Relaxed structures from a DFT study of N on O's site in amorphous In-Zn oxide (In:Zn = 2:1)

They can include metastable forms and reference structures, such as a clean host or a free molecule. Learned potentials proposed many of the starting structures, and made any amorphous part.

A periodic cell (In48NO95Zn24, charge -1), relaxed in HSE06:
168
Lattice="13.0218 0 0 0 13.0218 0 0 0 13.0218" pbc="T T T"
O 3.625 4.817 0.203
O 2.65 1.115 0.346
In 0.039 7.629 0.273
O 2.219 7.74 0.43
O 5.087 2.048 0.552
O 10.951 8.052 0.556
O 2.49 11.024 0.596
Zn 12.849 4.694 0.79
Zn 10.101 6.282 0.773
O 0.285 12.878 0.878
In 6.947 2.788 0.959
In 5.775 5.913 1.01
Zn 7.206 8.774 0.967
Zn 3.256 9.357 0.973
In 3.212 2.996 1.105
O 10.868 4.329 1.089
O 6.434 12.266 1.076
O 0.982 3.242 1.188
O 5.2 9.411 1.307
O 10.153 0.084 1.399
In 8.448 11.777 1.398
O 7.608 6.932 1.474
O 11.517 10.443 1.453
O 0.382 6.345 1.921
In 2.307 12.646 1.852
O 8.532 9.783 2.094
In 2.407 6.863 2.368
In 12.04 12.167 2.364
O 6.164 4.31 2.469
In 10.624 8.87 2.487
O 4.474 6.637 2.615
O 7.657 1.915 2.691
O 10.404 6.53 2.76
O 3.066 3.842 2.993
O 2.744 8.934 2.95
Zn 9.392 0.942 3.083
In 5.836 12.576 3.106
O 3.794 0.053 3.164
In 10.505 4.317 3.155
O 0.944 11.664 3.202
In 4.895 8.757 3.308
O 8.014 12.33 3.431
In 8.403 6.832 3.493
O 12.425 8.686 3.694
O 1.008 1.452 3.814
In 4.641 4.825 3.821
In 1.269 3.505 3.912
In 12.694 6.624 3.931
O 5.771 10.593 3.934
O 10.409 2.425 3.997
O 8.65 4.838 4.015
O 6.845 8.089 4.022
O 11.14 12.921 3.996
O 12.416 4.535 4.06
In 7.309 3.275 4.182
In 7.908 10.123 4.204
O 1.791 6.357 4.273
O 9.576 8.659 4.313
In 1.355 9.952 4.256
Zn 12.208 1.478 4.424
Zn 2.333 0.065 4.654
O 5.435 3.375 5.252
O 5.827 12.899 5.261
O 4.329 8.696 5.433
O 4.758 6.058 5.483
In 11.301 8.793 5.633
O 9.028 11.242 5.608
Zn 10.91 11.894 5.636
O 8.065 2.015 5.69
Zn 7.781 12.979 5.669
O 11.628 6.698 5.836
In 4.711 10.891 5.82
N 2.59 11.371 5.753
Zn 4.962 1.499 5.896
O 1.522 4.118 5.869
In 2.781 7.259 5.868
O 1.24 8.662 5.929
O 12.29 10.568 5.887
In 6.195 7.747 6.005
O 3.064 1.223 6.118
In 10.113 2.381 6.195
O 12.279 2.44 6.189
In 12.572 4.624 6.514
O 7.903 6.637 6.506
O 6.762 9.758 6.527
O 10.712 0.379 6.814
Zn 9.838 6.463 6.835
Zn 2.103 2.652 6.925
O 10.464 4.428 6.938
In 4.808 4.712 7.042
In 1.074 10.421 7.168
O 9.959 8.754 7.3
Zn 2.771 12.752 7.377
Zn 12.648 0.998 7.462
Zn 7.332 2.601 7.518
In 8.483 10.519 7.488
O 5.77 1.493 7.726
O 3.114 6.204 7.655
O 7.926 12.666 7.658
O 0.826 12.497 7.863
O 4.814 11.177 8.007
O 3.609 3.43 8.092
O 6.571 4.386 8.068
O 5.62 7.554 8.084
O 9.152 2.293 8.177
O 0.332 5.218 8.345
O 1.102 2.236 8.549
In 7.306 6.3 8.507
Zn 5.805 9.499 8.503
O 2.407 9.415 8.648
In 9.733 0.23 8.697
In 6.157 12.663 8.777
In 9.733 4.137 8.942
O 9.425 6.218 8.907
O 12.689 10.254 8.883
In 2.24 4.662 9.117
In 3.616 7.587 9.119
In 10.926 9.181 9.059
O 9.825 11.049 9.063
O 3.518 0.075 9.179
Zn 4.77 2.169 9.196
O 11.701 0.85 9.297
O 7.109 10.678 9.317
O 12.176 7.702 9.842
In 12.962 12.222 9.785
Zn 2.324 1.414 9.898
In 3.563 10.998 9.896
In 0.857 8.985 10.126
In 12.7 2.531 10.152
O 4.641 9.079 10.186
O 11.269 4.077 10.321
O 3.911 5.451 10.289
In 12.702 5.739 10.282
O 6.173 0.991 10.453
O 8.459 3.651 10.537
O 7.302 6.894 10.52
O 1.941 7.228 10.48
O 9.049 0.262 10.688
O 1.056 4.061 10.749
Zn 9.347 7.108 10.747
O 1.593 11.064 10.666
In 8.426 10.707 10.841
O 3.831 2.41 10.886
O 9.804 8.994 10.892
O 0.857 0.885 11.033
Zn 7.86 1.812 10.972
Zn 6.038 8.223 11.316
Zn 7.591 5.167 11.432
Zn 4.612 4.081 11.587
O 4.6 11.786 11.602
O 11.881 11.774 11.629
In 4.609 0.764 12.026
In 3.151 6.483 12.023
O 9.409 5.706 12.118
O 0.028 9.338 12.15
O 11.588 2.027 12.177
In 10.101 3.637 12.198
O 7.045 9.659 12.212
In 10.399 0.251 12.297
O 12.617 5.911 12.333
In 10.967 9.907 12.48
O 6.331 4.387 12.603
O 5.036 7.156 12.556
In 0.775 11.285 12.559
O 9.348 11.304 12.57
O 8.601 2.234 12.815
In 0.568 1.671 12.952
Zn 5.611 10.87 12.972
